Relaxed crystal structures

TaNiOs (Pnma), relaxed in r2SCAN:
{"group": "Pnma", "cell": {"a": 5.502, "b": 3.844, "c": 8.011}, "sites": [["Os", "4c", 0.1046, 0.25, 0.2594], ["Ni", "4c", 0.1267, 0.25, 0.9195], ["Ta", "4c", 0.1553, 0.25, 0.5967]]}

NbNiOs (Pnma), relaxed in r2SCAN:
{"group": "Pnma", "cell": {"a": 5.493, "b": 3.842, "c": 8.03}, "sites": [["Os", "4c", 0.1083, 0.25, 0.256], ["Ni", "4c", 0.1274, 0.25, 0.9187], ["Nb", "4c", 0.1537, 0.25, 0.5969]]}

NbNiIr (Pnma), relaxed in r2SCAN:
{"group": "Pnma", "cell": {"a": 5.359, "b": 3.934, "c": 8.16}, "sites": [["Ni", "4c", 0.1106, 0.25, 0.2539], ["Ir", "4c", 0.1576, 0.25, 0.9264], ["Nb", "4c", 0.1544, 0.25, 0.6057]]}

TaNiIr (Pnma), relaxed in r2SCAN:
{"group": "Pnma", "cell": {"a": 5.361, "b": 3.93, "c": 8.145}, "sites": [["Ni", "4c", 0.1093, 0.25, 0.2552], ["Ir", "4c", 0.1583, 0.25, 0.9266], ["Ta", "4c", 0.1541, 0.25, 0.6051]]}
